Relaxed point defects in Cd2SeS (I-42d)

Each is one defect in a periodic cell, named by the atoms that it adds and removes. Nearby atoms may have rearranged, and its site needn't be the most stable one. Unless it was free, the lattice is the bulk crystal's, which may come from another functional.

One S vacancy (Cd24S11Se12, charge +2), relaxed in r2SCAN+rVV10:
47
Lattice="2.9879 -8.9638 -5.9702 2.9879 8.9638 -5.9702 8.9638 -2.9879 5.9702" pbc="T T T"
Se 5.902 -3.023 -8.998
Cd 7.804 -1.761 -7.859
Cd 4.134 1.774 -7.866
Cd 4.502 -4.644 -7.457
S 5.975 -6.013 -5.972
Se 8.885 -2.993 -5.898
Se 2.99 2.963 -5.913
Cd 10.542 -1.48 -4.559
Cd 4.55 -7.509 -4.527
Cd 13.357 -4.455 -4.534
Cd 4.584 4.52 -4.528
Cd 7.331 -4.568 -4.448
Cd 4.205 -1.855 -4.123
Cd 7.751 1.858 -4.062
S 6.021 -8.92 -3.023
Se 8.974 -5.979 -2.984
Se 3.06 -5.924 -3.025
S 11.895 -3.023 -3.038
Se 2.97 0.057 -2.969
Se 8.93 5.949 -2.985
S 6.002 -3.035 -2.933
Se 9.024 -0.058 -2.935
S 5.928 3.064 -2.939
Cd 10.451 -10.381 -1.552
Cd 7.543 -7.589 -1.494
Cd 10.395 -4.362 -1.497
Cd 1.456 -1.561 -1.496
Cd 7.443 -1.567 -1.455
Cd 4.515 1.568 -1.46
Cd 4.477 -4.395 -1.397
Cd 10.496 1.598 -1.444
Cd 7.457 4.438 -1.406
Se 11.955 -5.969 -0.099
S 9.006 -8.984 -0.009
Se 6.02 -6.003 -0.028
S 8.932 -2.993 0.002
S 2.987 -2.934 -0.004
Se 6.015 0.035 0.01
S 8.965 2.988 -0.008
Cd 10.382 -7.439 1.435
Cd 7.567 -4.48 1.513
Cd 4.459 -1.472 1.456
Cd 10.302 -1.516 1.485
Cd 7.585 1.519 1.51
S 8.979 -5.998 2.977
S 8.965 0.002 2.977
Se 8.939 -2.974 5.943

One S vacancy (Cd24S11Se12, charge -2), relaxed in r2SCAN+rVV10:
47
Lattice="2.9879 -8.9638 -5.9702 2.9879 8.9638 -5.9702 8.9638 -2.9879 5.9702" pbc="T T T"
Se 5.973 0.007 -11.93
S 8.925 -0.002 -8.919
Se 6.144 -2.796 -8.736
Se 5.871 2.77 -8.713
Cd 4.523 -4.488 -7.503
Cd 4.515 0.852 -6.974
Cd 7.373 -0.805 -6.876
Se 8.906 -3.003 -6.109
S 5.963 -6.004 -6.002
S 11.881 -0.013 -5.951
S 5.982 5.962 -5.969
Se 3.119 3.008 -5.914
Cd 4.534 -1.133 -5.031
Cd 7.472 1.166 -4.927
Cd 7.325 -4.4 -4.529
Cd 10.468 -1.602 -4.489
Cd 4.538 -7.428 -4.414
Cd 13.43 -4.536 -4.393
Cd 4.598 4.533 -4.319
S 5.818 -2.803 -3.223
S 6.106 2.811 -3.156
Se 8.923 -5.94 -3.042
S 11.958 -3.01 -2.994
Se 2.998 -0.028 -3.032
Se 8.991 0.009 -2.969
S 11.967 2.977 -2.973
Se 8.966 5.979 -2.972
Cd 4.461 -4.333 -1.658
Cd 7.409 -1.614 -1.604
Cd 4.508 1.59 -1.58
Cd 7.443 4.296 -1.564
Cd 10.444 -10.338 -1.466
Cd 7.435 -7.51 -1.498
Cd 10.495 -4.453 -1.492
Cd 1.521 -1.564 -1.49
Cd 10.517 1.521 -1.447
Se 6.004 -5.81 -0.059
S 8.987 -2.945 -0.058
Se 5.958 -0.023 -0.019
S 9.005 2.992 0.009
Se 11.863 -6.122 0.06
Cd 7.614 -4.437 1.487
Cd 4.348 -1.477 1.522
Cd 10.406 -1.45 1.468
Cd 7.538 1.504 1.46
Cd 10.376 -7.656 1.629
S 8.963 0.028 2.979

One S vacancy (Cd24S11Se12, charge -1, atomic moments summing to 0.5 μB), relaxed in r2SCAN+rVV10:
47
Lattice="2.9879 -8.9638 -5.9702 2.9879 8.9638 -5.9702 8.9638 -2.9879 5.9702" pbc="T T T"
Se 6.115 -2.841 -8.785
S 8.863 -0.018 -8.841
Se 5.902 2.819 -8.774
Cd 4.505 -4.509 -7.493
Cd 4.671 0.974 -7.067
Cd 7.22 -0.95 -6.979
S 5.968 -5.991 -5.986
Se 8.907 -2.926 -6.05
S 11.94 -0.004 -5.951
Se 3.105 2.945 -5.972
Se 2.983 -3.029 -5.911
Cd 4.699 -1.168 -4.936
Cd 7.333 1.214 -4.823
Cd 7.354 -4.413 -4.513
Cd 10.551 -1.567 -4.45
Cd 4.561 -7.449 -4.429
Cd 13.42 -4.521 -4.429
Cd 4.574 4.51 -4.393
S 5.859 -2.826 -3.177
Se 3.05 -0.028 -3.094
S 6.058 2.849 -3.119
Se 8.932 -5.951 -3.017
Se 8.947 -0.004 -3.011
Se 8.951 5.98 -2.975
S 12.017 -2.999 -2.933
Cd 4.469 -4.333 -1.62
Cd 4.485 1.584 -1.552
Cd 10.465 -10.358 -1.482
Cd 7.453 -7.537 -1.487
Cd 10.482 -4.432 -1.488
Cd 1.54 -1.563 -1.544
Cd 7.408 -1.597 -1.549
Cd 10.49 1.518 -1.49
Cd 7.422 4.345 -1.54
Se 5.938 -5.911 -0.046
S 2.986 -2.988 -0.006
S 8.948 -2.977 -0.037
Se 0.03 -0.006 -0.013
Se 5.924 -0.022 0.013
S 8.991 2.99 -0.009
Cd 7.548 -4.484 1.478
Cd 10.384 -1.474 1.458
Cd 7.536 1.502 1.46
Cd 10.411 -7.572 1.583
Cd 4.308 -1.475 1.562
S 8.97 -5.987 2.981
S 8.972 0.022 2.969

One Se vacancy (Cd24S12Se11, charge +2), relaxed in r2SCAN+rVV10:
47
Lattice="2.9879 -8.9638 -5.9702 2.9879 8.9638 -5.9702 8.9638 -2.9879 5.9702" pbc="T T T"
Se 6.032 -2.981 -8.96
S 9.004 -0.034 -8.936
Se 5.92 3.002 -8.949
Cd 4.495 -4.52 -7.425
Cd 7.448 -1.36 -7.432
Cd 4.49 1.378 -7.425
S 6.005 -5.956 -5.994
Se 8.945 -2.967 -5.993
S 5.984 0.02 -5.943
S 11.951 -0.023 -5.947
Se 8.956 2.977 -5.948
S 5.965 5.95 -5.928
Cd 7.411 -4.439 -4.473
Cd 4.58 -1.464 -4.47
Cd 10.488 -1.504 -4.487
Cd 4.548 4.41 -4.486
Cd 7.385 1.498 -4.443
Cd 13.036 -4.809 -4.16
Cd 4.905 -7.13 -4.132
Se 8.967 -5.994 -3.003
S 5.938 -3.006 -2.99
S 11.94 -2.949 -2.988
Se 8.962 -0.004 -2.986
Se 2.975 0.059 -2.98
S 5.97 2.987 -2.974
S 11.924 2.962 -3.013
Se 8.968 5.916 -2.989
Cd 10.15 -10.045 -1.855
Cd 1.82 -1.907 -1.825
Cd 4.497 -4.415 -1.459
Cd 10.417 -4.375 -1.506
Cd 7.458 -1.596 -1.542
Cd 10.479 1.523 -1.501
Cd 4.53 1.568 -1.469
Cd 7.416 4.404 -1.478
Cd 7.477 -7.53 -1.447
S 8.973 2.983 -0.066
Se 11.953 -5.92 -0.013
S 8.944 -2.975 -0.027
Se 5.99 -0.033 -0.01
Se 11.947 -0.028 -0.006
Cd 10.386 -7.443 1.421
Cd 7.581 -4.477 1.442
Cd 10.336 -1.502 1.447
Cd 7.544 1.5 1.428
Cd 4.423 -1.508 1.469
S 9.016 0.054 2.962

One Se vacancy (Cd24S12Se11, charge -2), relaxed in r2SCAN+rVV10:
47
Lattice="2.9879 -8.9638 -5.9702 2.9879 8.9638 -5.9702 8.9638 -2.9879 5.9702" pbc="T T T"
Se 5.794 -2.788 -9.203
Cd 4.473 -4.514 -7.621
Cd 7.418 -1.453 -7.575
Cd 4.514 1.435 -7.561
S 5.967 -5.878 -6.048
Se 8.969 -2.966 -6.011
S 5.976 -0.005 -6.005
Cd 13.353 -4.004 -5.067
Cd 4.606 -7.919 -5.011
Cd 7.398 -4.484 -4.499
Cd 4.551 -1.488 -4.494
Cd 10.557 -1.45 -4.483
Cd 7.379 1.513 -4.516
Cd 4.491 4.563 -4.492
Se 3.135 -6.173 -3.205
S 5.988 -8.959 -2.986
Se 8.974 -5.994 -2.981
S 5.972 -2.997 -2.985
S 11.952 -2.999 -3.019
Se 2.978 -0.024 -2.977
Se 8.953 0.037 -2.965
S 5.95 3.032 -3.038
Cd 4.429 -4.506 -1.582
Cd 7.514 -7.627 -1.463
Cd 10.484 -4.382 -1.501
Cd 7.443 -1.569 -1.462
Cd 4.46 1.62 -1.531
Cd 10.499 1.666 -1.497
Cd 7.512 4.353 -1.498
Cd 10.5 -10.9 -0.94
Cd 1.441 -0.992 -0.9
S 2.947 -3.035 -0.103
Se 6.025 -5.961 0.001
Se 11.949 -5.999 -0.003
S 8.959 -2.995 0.012
Se 5.928 0.012 0.018
Se 11.937 -0.032 -0.019
S 9.063 -8.9 0.096
S 8.916 2.902 0.066
Cd 4.332 -1.574 1.472
Cd 7.616 -4.518 1.59
Cd 10.34 -1.478 1.557
Cd 7.596 1.341 1.619
Cd 10.405 -7.397 1.691
Se 5.988 -2.973 2.986
S 9.122 -5.774 3.222
S 8.862 -0.216 3.212

One Se vacancy (Cd24S12Se11, charge -1, atomic moments summing to 0.5 μB), relaxed in r2SCAN+rVV10:
47
Lattice="2.9879 -8.9638 -5.9702 2.9879 8.9638 -5.9702 8.9638 -2.9879 5.9702" pbc="T T T"
Se 5.831 -2.814 -9.16
Cd 4.468 -4.516 -7.584
Cd 7.415 -1.43 -7.535
Cd 4.493 1.425 -7.535
S 5.916 -5.957 -6.032
Se 8.929 -2.988 -5.997
S 5.943 -0.008 -5.975
Cd 13.508 -4.07 -4.97
Cd 4.467 -7.85 -4.918
Cd 7.343 -4.517 -4.498
Cd 10.535 -1.462 -4.508
Cd 7.376 1.511 -4.515
Cd 4.522 4.553 -4.488
Cd 4.515 -1.485 -4.45
Se 3.091 -6.134 -3.165
S 12.003 -2.994 -3.092
S 5.944 -8.966 -3.036
Se 8.969 -5.991 -2.999
S 5.96 -2.995 -2.979
Se 8.964 0.032 -2.981
S 5.956 3.023 -3.019
Se 2.925 -0.031 -2.901
Cd 4.413 -4.455 -1.551
Cd 10.507 -4.375 -1.559
Cd 7.498 -7.628 -1.507
Cd 7.468 -1.582 -1.476
Cd 4.478 1.599 -1.512
Cd 10.486 1.645 -1.499
Cd 7.492 4.363 -1.48
Cd 10.632 -10.815 -1.031
Cd 1.297 -1.094 -0.987
S 2.94 -2.95 -0.056
S 9.067 -8.967 0.029
Se 6.013 -5.967 -0.017
Se 11.939 -5.979 -0.009
S 8.992 -3.004 -0.011
Se 5.978 0.012 0.022
Se 11.945 -0.02 -0.009
S 8.981 2.978 0.064
Cd 7.616 -4.513 1.549
Cd 4.412 -1.554 1.515
Cd 10.358 -1.49 1.543
Cd 10.378 -7.417 1.622
Cd 7.624 1.403 1.592
Se 6.042 -2.986 3.049
S 9.099 -5.807 3.186
S 8.887 -0.185 3.174

One interstitial S atom (Cd24S13Se12, charge -2), relaxed in r2SCAN+rVV10:
49
Lattice="2.9879 -8.9638 -5.9702 2.9879 8.9638 -5.9702 8.9638 -2.9879 5.9702" pbc="T T T"
Se 6.031 -2.991 -8.917
Se 5.944 2.993 -8.887
Cd 4.357 -4.521 -7.54
Cd 7.5 -1.307 -7.51
Cd 4.444 1.404 -7.43
S 5.685 -5.958 -6.044
Se 8.987 -2.687 -5.951
S 5.947 -0.007 -6
Se 3.074 -2.92 -5.899
Cd 7.473 -4.59 -4.58
Cd 4.479 4.496 -4.608
Cd 4.506 -7.434 -4.476
Cd 7.377 1.47 -4.532
Cd 13.439 -4.473 -4.427
Cd 4.668 -1.486 -4.4
Cd 10.567 -1.401 -4.394
S 5.925 3.012 -3.278
S 6.01 -8.907 -3.05
S 6.05 -3.112 -3.064
S 11.961 -2.987 -2.973
Se 3.026 0.036 -2.995
Se 8.925 0.045 -2.932
Se 8.923 5.886 -2.9
Se 9.021 -5.96 -2.666
Cd 10.508 1.632 -1.55
Cd 10.432 -10.378 -1.52
Cd 4.509 -4.369 -1.5
Cd 7.526 -1.738 -1.537
Cd 1.487 -1.516 -1.536
Cd 4.517 1.597 -1.48
Cd 7.485 -7.602 -1.426
Cd 10.524 -4.342 -1.373
Cd 7.383 4.334 -1.427
S 2.931 -2.984 -0.079
Se 11.941 -11.933 -0.017
Se 5.973 -5.973 -0.006
Se 5.951 -0.374 -0.049
Se 11.863 -0.037 -0.047
S 5.949 2.932 0.008
S 9.217 2.995 0.03
S 9.034 -8.967 0.053
S 9.008 -2.98 0.096
Cd 7.443 1.519 1.385
Cd 10.453 -7.444 1.467
Cd 7.52 -4.469 1.493
Cd 4.361 -1.623 1.531
Cd 10.349 -1.439 1.569
S 9.015 -5.95 2.919
S 8.841 0.045 2.927

One interstitial S atom (Cd24S13Se12, charge -1, atomic moments summing to 0.7 μB), relaxed in r2SCAN+rVV10:
49
Lattice="2.9879 -8.9638 -5.9702 2.9879 8.9638 -5.9702 8.9638 -2.9879 5.9702" pbc="T T T"
Se 6.033 -2.966 -8.886
Se 5.934 3.002 -8.917
Cd 4.324 -4.5 -7.578
Cd 7.481 -1.244 -7.502
Cd 4.456 1.418 -7.425
S 5.671 -5.942 -6.083
Se 3.015 -2.896 -5.971
Se 8.984 -2.663 -5.969
S 5.968 0.051 -5.95
Se 8.964 2.973 -5.98
S 5.907 5.917 -5.988
S 8.92 -6.012 -5.784
Cd 7.3 -4.414 -4.692
Cd 4.483 -7.424 -4.5
Cd 13.46 -4.472 -4.433
Cd 4.603 -1.455 -4.448
Cd 10.595 -1.355 -4.431
Cd 7.406 1.496 -4.444
Cd 4.534 4.451 -4.444
S 5.989 -8.908 -3.093
S 5.969 -3.058 -3.052
S 11.988 -2.948 -3.015
Se 3.015 0.018 -2.956
S 5.988 2.989 -3.027
Se 8.958 -5.95 -2.867
Se 8.974 0.038 -2.905
Se 8.927 5.88 -2.913
Cd 7.545 -1.748 -1.568
Cd 10.423 -10.392 -1.525
Cd 7.451 -7.591 -1.504
Cd 4.483 -4.392 -1.489
Cd 10.508 -4.346 -1.527
Cd 1.502 -1.568 -1.5
Cd 10.583 1.603 -1.515
Cd 4.48 1.549 -1.377
Cd 7.459 4.381 -1.301
Se 5.951 -0.384 -0.068
S 9.024 -8.915 -0.018
S 9.012 -3.037 0.031
Se 11.931 -0.032 0.035
S 9.223 2.962 0.037
Cd 7.547 1.368 1.303
Cd 10.444 -7.431 1.448
Cd 7.53 -4.481 1.493
Cd 4.352 -1.642 1.533
Cd 10.365 -1.519 1.529
S 9.02 -5.955 2.926
S 8.876 -0.019 2.915
Se 8.955 -2.979 5.934

One interstitial Se atom (Cd24S12Se13, charge -2), loosely relaxed in r2SCAN+rVV10:
49
Lattice="2.9879 -8.9638 -5.9702 2.9879 8.9638 -5.9702 8.9638 -2.9879 5.9702" pbc="T T T"
Se 6.336 -2.724 -8.643
Cd 4.469 -4.583 -7.689
Cd 4.809 1.118 -7.686
Cd 7.801 -1.162 -7.286
Se 3.242 2.658 -6.407
S 5.994 -5.944 -6.075
Se 3.023 -3.038 -5.997
S 5.914 5.972 -6
Se 9.023 -2.901 -5.78
S 6.117 0.014 -5.835
S 11.877 -0.009 -5.813
Se 2.983 8.77 -5.832
Cd 4.64 -7.498 -4.624
Cd 4.245 4.504 -4.632
Cd 13.32 -4.818 -4.487
Cd 7.369 -4.501 -4.503
Cd 4.575 -1.498 -4.512
Cd 7.432 1.594 -4.373
Cd 10.597 -1.5 -4.218
S 5.758 3.03 -3.172
Se 3.127 -5.999 -3.094
Se 2.952 0.028 -3.07
Se 8.845 5.991 -3.073
S 6.132 -8.81 -3.022
Se 9.049 -5.932 -3.013
S 12.046 -3.175 -3.027
S 5.957 -3.011 -2.974
Se 8.948 0.039 -2.877
S 11.916 2.951 -2.95
Cd 7.079 4.591 -1.73
Cd 1.485 -1.548 -1.559
Cd 4.489 1.565 -1.562
Cd 7.624 -7.485 -1.466
Cd 4.456 -4.411 -1.459
Cd 7.444 -1.599 -1.471
Cd 10.486 -4.362 -1.427
Cd 10.399 1.62 -1.286
Cd 10.221 -10.671 -1.196
S 8.589 3.257 -0.348
Se 6.024 -5.958 0.01
S 8.974 -2.952 0.042
Se 5.996 0.058 -0.017
Cd 4.36 -1.445 1.394
Cd 10.398 -7.463 1.534
Cd 10.355 -1.281 1.471
Cd 7.705 1.474 1.507
Se 10.404 1.455 1.489
Cd 7.574 -4.45 1.553
S 8.64 -0.339 3.324

One interstitial Se atom (Cd24S12Se13, charge -1, atomic moments summing to 0.7 μB), loosely relaxed in r2SCAN+rVV10:
49
Lattice="2.9879 -8.9638 -5.9702 2.9879 8.9638 -5.9702 8.9638 -2.9879 5.9702" pbc="T T T"
Se 6.941 -3.48 -8.178
Cd 4.525 -4.568 -7.646
Cd 4.679 1.235 -7.556
Cd 7.707 -1.209 -7.274
S 5.935 -6.054 -5.985
Se 3.027 -3.029 -6.049
Se 8.951 2.954 -5.977
S 5.929 5.938 -5.994
S 6.032 -0.033 -5.874
Se 9.127 -2.815 -5.672
Cd 12.917 -4.305 -4.893
Cd 4.494 4.283 -4.688
Cd 7.378 -4.484 -4.603
Cd 4.538 -7.494 -4.492
Cd 4.538 -1.541 -4.48
Cd 7.55 1.368 -4.4
Cd 10.707 -1.326 -4.227
S 5.896 2.775 -3.182
Se 8.98 -5.962 -3.058
S 6.035 -8.903 -3.008
Se 2.999 -5.961 -3.012
S 5.983 -3.03 -3.011
Se 2.932 -0.075 -2.989
Se 8.823 5.942 -2.987
S 11.998 -3.068 -2.946
S 11.877 2.918 -2.931
Se 9.054 0.034 -2.764
Cd 6.892 4.592 -1.726
Cd 10.337 -10.387 -1.536
Cd 7.53 -7.493 -1.519
Cd 4.487 -4.393 -1.492
Cd 10.417 -4.419 -1.485
Cd 1.411 -1.612 -1.481
Cd 7.459 -1.629 -1.492
Cd 4.454 1.536 -1.523
Cd 10.441 1.697 -1.142
S 8.451 3.135 -0.365
Se 11.968 -0.33 -0.217
Se 11.886 -11.911 -0.042
S 8.97 -8.914 0.02
S 8.898 -3.077 0.036
Se 5.964 -0.029 -0.021
Cd 4.357 -1.501 1.435
Cd 7.62 1.526 1.406
Cd 10.382 -7.407 1.491
Cd 10.351 -1.525 1.466
Cd 7.481 -4.53 1.571
Se 10.956 2.368 1.618
S 8.863 -0.089 2.953

Cd in place of one S atom (Cd25S11Se12, charge +4), relaxed in r2SCAN+rVV10:
48
Lattice="2.9879 -8.9638 -5.9702 2.9879 8.9638 -5.9702 8.9638 -2.9879 5.9702" pbc="T T T"
Se 5.962 -3.043 -9.051
Cd 7.956 -1.825 -7.865
Cd 4.114 1.947 -7.844
Cd 4.429 -1.549 -7.606
Cd 4.533 -4.81 -7.445
Se 3.03 -8.85 -6.017
Se 8.982 2.938 -5.951
S 6.016 -6.021 -5.917
Se 8.917 -3.021 -5.836
Se 2.974 3.031 -5.847
Cd 13.378 -4.396 -4.774
Cd 10.465 -1.327 -4.656
Cd 4.844 4.368 -4.654
Cd 4.58 -7.487 -4.456
Cd 7.328 -4.562 -4.398
Cd 4.213 -1.861 -3.982
Cd 7.796 1.811 -3.981
S 6.04 -8.903 -2.986
Se 8.976 -6.009 -2.99
Se 3.099 -5.86 -2.999
S 11.937 -2.997 -2.977
Se 2.993 0.096 -2.959
Se 8.918 5.976 -2.969
S 6.039 -3.035 -2.888
S 5.967 3.047 -2.885
Se 9.111 -0.066 -2.842
Cd 10.459 -10.374 -1.591
Cd 7.531 -7.555 -1.458
Cd 10.185 -4.352 -1.467
Cd 1.492 -1.511 -1.483
Cd 7.446 -1.541 -1.431
Cd 4.528 1.568 -1.428
Cd 10.547 1.672 -1.424
Cd 7.478 4.469 -1.403
Cd 4.522 -4.357 -1.332
S 9.063 -8.949 -0.025
Se 11.961 -5.98 -0.036
S 3.02 -2.862 0.012
Se 6.038 0.059 0.018
S 8.948 2.987 -0.014
S 8.899 -2.952 0.069
Cd 7.512 -4.466 1.524
Cd 10.32 -1.517 1.51
Cd 4.496 -1.411 1.481
Cd 7.595 1.52 1.507
Cd 10.273 -7.502 1.591
S 8.989 -5.911 2.998
S 8.967 0.017 2.961

Cd in place of one S atom (Cd25S11Se12, charge +1, atomic moments summing to 0.4 μB), loosely relaxed in r2SCAN+rVV10:
48
Lattice="2.9879 -8.9638 -5.9702 2.9879 8.9638 -5.9702 8.9638 -2.9879 5.9702" pbc="T T T"
Se 5.892 -3.112 -9.109
Cd 7.502 -1.592 -7.813
Cd 4.307 1.367 -7.813
Cd 4.502 -4.626 -7.462
S 5.973 -6 -5.965
Se 8.811 -2.899 -5.977
Cd 5.97 0.066 -5.961
Se 3.121 2.879 -5.997
Se 8.956 2.947 -5.883
Cd 10.451 -1.4 -4.581
Cd 4.548 -7.473 -4.481
Cd 7.351 -4.517 -4.473
Cd 13.352 -4.463 -4.543
Cd 4.655 4.441 -4.539
Cd 4.318 -1.732 -4.216
Cd 7.476 1.511 -4.174
S 11.765 -3.062 -3.183
S 5.998 -8.927 -2.995
Se 8.945 -5.99 -2.999
Se 3.016 -5.944 -2.983
Se 2.996 0.093 -2.975
Se 8.953 5.989 -2.969
S 6.003 -3.017 -2.931
S 6.001 3.11 -2.879
Se 9.116 -0.008 -2.822
Cd 10.465 -10.357 -1.524
Cd 7.471 -7.524 -1.459
Cd 10.397 -4.382 -1.513
Cd 7.495 -1.563 -1.475
Cd 1.517 -1.536 -1.491
Cd 4.548 1.619 -1.472
Cd 4.513 -4.433 -1.402
Cd 10.599 1.617 -1.388
Cd 7.481 4.502 -1.38
Se 11.953 -5.972 -0.069
S 8.991 -8.945 -0.02
S 8.951 -3.008 0.021
S 3.014 -2.944 -0.007
Se 6.003 0.014 -0.004
S 8.966 2.979 -0.022
Cd 10.357 -1.467 1.436
Cd 10.38 -7.462 1.483
Cd 7.556 -4.484 1.536
Cd 4.438 -1.466 1.483
Cd 7.572 1.507 1.493
S 9.018 -5.959 2.996
S 8.976 -0.001 2.961
Se 8.964 -2.966 5.954

Cd in place of one S atom (Cd25S11Se12, charge -1, atomic moments summing to 0.5 μB), relaxed in r2SCAN+rVV10:
48
Lattice="2.9879 -8.9638 -5.9702 2.9879 8.9638 -5.9702 8.9638 -2.9879 5.9702" pbc="T T T"
Se 5.931 -3.121 -9.231
Cd 7.032 -1.024 -8.051
Cd 4.787 1.003 -8.057
Cd 4.469 -4.438 -7.467
Se 8.637 -2.646 -6.221
Se 3.29 2.605 -6.149
S 6.016 -5.815 -5.992
Se 14.87 -2.925 -5.909
Se 3.124 -2.796 -5.905
S 5.972 5.911 -5.936
Cd 5.895 -0.023 -5.767
Se 8.896 2.787 -5.778
Cd 10.403 -1.413 -4.708
Cd 4.609 -7.33 -4.573
Cd 13.235 -4.564 -4.614
Cd 4.596 4.25 -4.577
Cd 7.457 -4.295 -4.535
Cd 4.6 -1.498 -3.957
Cd 7.375 1.35 -4.02
S 11.76 -3.023 -3.262
S 6.05 -8.867 -3.153
Se 2.986 -5.845 -3.119
Se 8.97 -5.888 -3.022
S 11.957 2.941 -2.92
Se 8.976 5.98 -2.944
Se 9.123 -0.142 -2.779
S 5.977 3.074 -2.814
S 6.032 -3.176 -2.736
Se 2.856 0.043 -2.731
Cd 10.504 -10.304 -1.552
Cd 7.437 -7.465 -1.533
Cd 10.505 -4.347 -1.484
Cd 7.534 -1.681 -1.356
Cd 4.49 1.612 -1.393
Cd 7.363 4.604 -1.356
Cd 4.472 -4.598 -1.328
Cd 1.391 -1.628 -1.34
Cd 10.663 1.421 -1.348
S 8.91 2.916 -0.164
S 8.978 -8.887 -0.085
Se 6.018 -0.014 0.018
S 9.016 -3.074 0.14
Cd 10.375 -7.318 1.356
Cd 7.508 -4.575 1.544
Cd 4.43 -1.543 1.465
Cd 10.501 -1.485 1.466
Cd 7.571 1.533 1.501
S 9.046 0.043 2.938

Cd in place of one Se atom (Cd25S12Se11, charge +4), relaxed in r2SCAN+rVV10:
48
Lattice="2.9879 -8.9638 -5.9702 2.9879 8.9638 -5.9702 8.9638 -2.9879 5.9702" pbc="T T T"
Se 6.068 -2.972 -8.911
Se 5.909 3.044 -8.85
Cd 4.535 -4.478 -7.354
Cd 7.463 -1.324 -7.413
Cd 4.506 1.348 -7.392
S 5.988 -5.971 -5.95
Se 3.012 -2.865 -5.957
Se 8.925 -2.919 -5.94
S 6.001 0.021 -5.919
S 11.94 0.027 -5.917
Se 3.053 2.907 -5.873
Se 8.949 2.947 -5.934
S 6.037 5.926 -5.853
Cd 7.379 -4.43 -4.477
Cd 10.53 -1.505 -4.48
Cd 4.61 -1.429 -4.429
Cd 7.362 1.507 -4.432
Cd 4.557 4.443 -4.436
Cd 4.867 -7.088 -4.07
Cd 13.028 -4.847 -4.019
Se 8.986 -5.913 -2.988
S 5.941 -3 -2.976
S 11.965 -2.919 -2.981
Se 8.942 -0.025 -3.033
S 5.954 2.965 -2.962
S 6.03 -8.946 -2.921
Se 2.993 0.056 -2.926
S 11.939 2.966 -2.946
Cd 10.164 -9.903 -1.836
Cd 1.975 -1.973 -1.806
Cd 7.484 -1.623 -1.568
Cd 10.417 4.399 -1.585
Cd 7.521 -7.473 -1.458
Cd 10.455 -4.326 -1.493
Cd 10.5 1.23 -1.459
Cd 7.225 4.461 -1.484
Cd 4.555 -4.396 -1.431
Cd 4.515 1.587 -1.423
S 9.002 3.009 -0.065
S 9.012 -2.9 -0.023
Se 6.076 0 -0.034
Cd 7.627 -4.482 1.228
Cd 10.557 -7.531 1.34
Cd 4.289 -1.254 1.323
Cd 10.357 -1.497 1.543
Cd 7.485 1.479 1.55
Se 6.005 -2.966 2.95
S 9.062 0.119 2.993

Cd in place of one Se atom (Cd25S12Se11, charge -2), relaxed in r2SCAN+rVV10:
48
Lattice="2.9879 -8.9638 -5.9702 2.9879 8.9638 -5.9702 8.9638 -2.9879 5.9702" pbc="T T T"
Se 5.824 -2.71 -9.192
Cd 4.528 -4.474 -7.675
Cd 7.481 -1.354 -7.628
Cd 4.461 1.481 -7.487
S 6.082 -5.799 -6.122
Se 9.009 -2.883 -6.055
Se 3.035 -3.018 -6.009
S 6.006 0.03 -6.042
Cd 3.229 8.034 -5.569
Cd 4.305 -7.366 -5.113
Cd 12.557 -3.938 -4.957
Cd 4.639 -1.51 -4.559
Cd 7.496 -4.434 -4.547
Cd 7.348 1.564 -4.521
Cd 4.506 4.656 -4.52
Cd 10.436 -1.294 -4.449
S 5.87 -8.85 -3.205
Se 3.083 -0.017 -3.052
S 5.907 3.06 -3.062
Se 3.054 -6.019 -3.033
Se 8.974 -5.989 -3
S 6.045 -2.995 -3.029
Se 8.882 0.137 -2.899
S 11.687 -2.849 -2.822
Cd 7.426 -7.658 -1.634
Cd 4.676 -4.585 -1.567
Cd 7.474 4.404 -1.601
Cd 1.859 -1.764 -1.462
Cd 7.45 -1.562 -1.46
Cd 4.53 1.587 -1.512
Cd 10.361 -4.436 -1.374
Cd 10.503 1.737 -1.442
Cd 10.715 -10.692 -0.601
S 8.926 -8.911 -0.018
Se 6.136 -6.055 0.044
Se 5.905 -0.046 0.038
Se 11.911 0.037 0.044
S 8.709 2.827 0
S 3.351 -3.228 0.073
S 8.909 -2.96 0.079
Cd 10.391 -7.5 1.474
Cd 7.53 -4.442 1.63
Cd 10.329 -1.453 1.584
Cd 7.551 1.272 1.638
Cd 4.441 -1.565 1.655
S 9.069 -5.971 2.968
Se 6.152 -2.873 3.219
S 8.9 -0.162 3.213

Cd in place of one Se atom (Cd25S12Se11, charge -4), loosely relaxed in r2SCAN+rVV10:
48
Lattice="2.9879 -8.9638 -5.9702 2.9879 8.9638 -5.9702 8.9638 -2.9879 5.9702" pbc="T T T"
S 8.862 -0.013 -9.029
Se 5.988 -3.156 -8.747
Cd 4.463 -4.828 -7.392
Cd 7.577 -1.481 -7.448
Cd 4.505 1.508 -7.438
S 6.046 0.007 -6.013
S 11.728 0.089 -5.962
Se 8.955 2.998 -5.962
S 6.102 5.792 -6.011
Se 8.952 -3.074 -5.865
S 5.754 -6.344 -5.845
Cd 3.977 -8.222 -4.796
Cd 7.236 -4.697 -4.597
Cd 4.616 -1.546 -4.601
Cd 10.533 -1.509 -4.412
Cd 7.389 1.502 -4.444
Cd 4.577 4.529 -4.448
Cd 13.794 -4.02 -4.021
Se 3.065 -6.136 -3.127
S 6.004 -3.034 -3.061
Se 3.1 -0.004 -3.128
Se 8.942 -6.022 -3.039
Se 8.977 0.055 -2.896
S 6.004 3.019 -2.94
S 11.801 -2.939 -2.745
Cd 7.334 -7.555 -1.6
Cd 4.489 -4.524 -1.645
Cd 7.417 -1.582 -1.504
Cd 4.427 1.616 -1.504
Cd 10.514 1.75 -1.464
Cd 7.555 4.504 -1.524
Cd 10.611 -10.016 -1.353
Cd 10.349 -4.5 -1.409
Cd 1.674 -1.503 -1.342
Cd 11.318 5.496 -0.676
Se 11.952 -6.084 -0.025
S 8.877 -3.005 0.026
Se 11.927 0.047 0.034
Se 5.977 0.057 -0.03
S 9.219 3.353 0.028
Cd 7.647 1.758 1.215
Cd 4.327 -1.472 1.411
Cd 10.352 -7.606 1.489
Cd 10.329 -1.514 1.505
Cd 7.504 -4.49 1.599
S 8.928 0.185 2.745
S 9.058 -6.009 2.895
Se 5.958 -2.834 2.93
